Relaxed structures from a DFT study of these cases:
- solid Zr(C5Me5)(BH4)3; molecular crystal, 2 formula units per primitive cell
- gaseous Zr(C5Me5)(BH4)3; 2 formula units per primitive cell

They can include metastable forms, forms that only their symmetry keeps from distorting, and reference structures, such as a clean host or a free molecule. Many lattices were held, and may come from another functional.

The crystal (ZrB3C10H27), relaxed in rev-vdW-DF2 with the lattice free:
{"group": "P-1", "cell": {"a": 6.993, "b": 8.352, "c": 13.35, "alpha": 84.14, "beta": 88.8, "gamma": 66.78}, "sites": [["B", "2i", 0.1511, 0.0662, 0.1995], ["B", "2i", 0.2538, 0.7147, 0.412], ["B", "2i", 0.302, 0.6036, 0.1471], ["C", "2i", 0.1426, 0.4923, 0.6797], ["C", "2i", 0.18, 0.3458, 0.9111], ["C", "2i", 0.1883, 0.3067, 0.7197], ["C", "2i", 0.2065, 0.2401, 0.8239], ["C", "2i", 0.2437, 0.162, 0.6605], ["C", "2i", 0.265, 0.1724, 0.5485], ["C", "2i", 0.27, 0.0543, 0.8288], ["C", "2i", 0.2935, 0.0062, 0.7279], ["C", "2i", 0.3281, 0.9288, 0.9223], ["C", "2i", 0.3827, 0.8228, 0.6991], ["H", "2i", 0.042, 0.5864, 0.7297], ["H", "2i", 0.0437, 0.0755, 0.2769], ["H", "2i", 0.0582, 0.4784, 0.8956], ["H", "2i", 0.061, 0.0171, 0.1364], ["H", "2i", 0.0676, 0.525, 0.6045], ["H", "2i", 0.1033, 0.861, 0.4059], ["H", "2i", 0.1384, 0.2839, 0.9801], ["H", "2i", 0.1478, 0.2942, 0.5112], ["H", "2i", 0.156, 0.2053, 0.1697], ["H", "2i", 0.1618, 0.7378, 0.1036], ["H", "2i", 0.1824, 0.6148, 0.3774], ["H", "2i", 0.2079, 0.5486, 0.2142], ["H", "2i", 0.2448, 0.9894, 0.9883], ["H", "2i", 0.2489, 0.0618, 0.5166], ["H", "2i", 0.2891, 0.5124, 0.6718], ["H", "2i", 0.2967, 0.8113, 0.9146], ["H", "2i", 0.315, 0.664, 0.4973], ["H", "2i", 0.3194, 0.8121, 0.6265], ["H", "2i", 0.3232, 0.9475, 0.2185], ["H", "2i", 0.3261, 0.3607, 0.9268], ["H", "2i", 0.3542, 0.7309, 0.7565], ["H", "2i", 0.3825, 0.4964, 0.0891], ["H", "2i", 0.3861, 0.7284, 0.3534], ["H", "2i", 0.4192, 0.1718, 0.5285], ["H", "2i", 0.4204, 0.6526, 0.1899], ["H", "2i", 0.4466, 0.2218, 0.3079], ["H", "2i", 0.4964, 0.884, 0.9383], ["Zr", "2i", 0.0878, 0.8122, 0.2518]]}

A free molecule (3 B, 10 C, 27 H and 1 Zr atoms), relaxed in rev-vdW-DF2:
41
pbc="F F F"
H 2.389 -2.306 -1.832
H 1.553 -2.971 -0.413
H 2.866 -1.798 -0.196
H 3.17 1.171 -1.721
H 3.361 0.41 -0.125
H 2.679 2.042 -0.253
H -1.133 -2.526 -2.579
H -2.144 -2.305 -1.134
H -0.619 -3.203 -1.018
H 0.09 2.92 -2.405
H 0.822 3.216 -0.813
H -0.939 3.064 -0.963
H -2.402 0.63 -2.845
H -2.654 1.55 -1.346
H -3.043 -0.183 -1.402
H -2.685 -2.409 1.868
H -1.424 3.206 2.047
H 2.656 -0.693 3.019
H -2.222 -0.704 0.871
H -1.546 -0.94 2.738
H -0.798 -2.027 1.237
H -1.034 1.342 2.811
H 0.127 2.095 1.369
H -1.72 1.531 0.943
H 0.66 -0.251 3.216
H 1.289 -1.355 1.677
H 1.721 0.57 1.739
C 2.005 -2.058 -0.827
C 2.703 1.051 -0.727
C -1.105 -2.339 -1.492
C 0.02 2.673 -1.331
C -2.328 0.578 -1.744
C 1.017 -0.934 -0.914
C 1.331 0.464 -0.869
C -0.374 -1.064 -1.212
C 0.133 1.193 -1.139
C -0.925 0.25 -1.332
B -1.857 -1.555 1.718
B -1.038 2.091 1.835
B 1.62 -0.443 2.47
Zr -0.222 0.015 1.074

A free molecule (3 B, 10 C, 27 H and 1 Zr atoms), relaxed in rev-vdW-DF2:
41
pbc="F F F"
H 2.385 -2.283 -1.867
H 1.552 -2.977 -0.46
H 2.856 -1.798 -0.222
H 3.127 1.199 -1.775
H 3.361 0.409 -0.2
H 2.665 2.039 -0.28
H -1.179 -2.541 -2.546
H -2.159 -2.314 -1.08
H -0.631 -3.21 -0.993
H 0.047 2.909 -2.419
H 0.798 3.214 -0.836
H -0.964 3.057 -0.964
H -2.691 1.525 -1.279
H -3.064 -0.209 -1.38
H -2.443 0.652 -2.805
H -2.769 -2.286 1.905
H -1.23 3.258 2.084
H 2.667 -0.854 2.967
H -0.875 -1.995 1.248
H -2.238 -0.605 0.902
H -1.548 -0.874 2.759
H -0.911 1.376 2.836
H 0.252 2.077 1.369
H -1.629 1.603 0.984
H 0.703 -0.301 3.202
H 1.239 -1.436 1.651
H 1.781 0.462 1.705
C 1.998 -2.054 -0.858
C 2.684 1.057 -0.774
C -1.128 -2.349 -1.46
C -0.009 2.667 -1.343
C -2.359 0.569 -1.707
C 1.003 -0.936 -0.929
C 1.313 0.463 -0.893
C -0.393 -1.071 -1.2
C 0.109 1.188 -1.147
C -0.949 0.242 -1.317
B -1.903 -1.473 1.744
B -0.902 2.127 1.861
B 1.637 -0.544 2.438
Zr -0.203 0.017 1.077

A free molecule (3 B, 10 C, 27 H and 1 Zr atoms), relaxed in rev-vdW-DF2:
41
pbc="F F F"
H 0.996 2.699 -2.455
H -0.218 1.529 -3.018
H 1.474 1.028 -2.818
H 3.307 1.84 -0.056
H 3.095 0.538 -1.247
H 3.345 0.141 0.463
H -2.161 2.986 -0.887
H -3.027 1.522 -0.372
H -2.236 1.569 -1.959
H 1.794 1.431 3.006
H 2.247 -0.199 2.467
H 0.708 0.058 3.315
H -1.646 2.167 2.64
H -1.515 0.424 2.97
H -2.709 1.017 1.801
H -2.446 -1.417 -2.933
H -1.641 -2.696 2.575
H 2.828 -2.714 -1.044
H -2.151 -0.821 -1.019
H -1.324 -2.533 -1.625
H -0.634 -0.777 -2.284
H -0.989 -3.064 0.663
H -0.037 -1.726 1.801
H -1.84 -1.314 1.107
H 0.817 -3.067 -0.832
H 1.454 -1.309 -1.543
H 1.733 -1.753 0.365
C 0.673 1.645 -2.386
C 2.854 0.847 -0.221
C -2.139 1.882 -0.91
C 1.399 0.492 2.579
C -1.688 1.165 2.177
C 0.395 1.28 -0.959
C 1.377 0.916 0.011
C -0.869 1.381 -0.293
C 0.721 0.762 1.27
C -0.668 1.061 1.085
B -1.676 -1.42 -2.013
B -1.152 -2.253 1.574
B 1.748 -2.264 -0.781
Zr -0.196 -1.056 -0.216
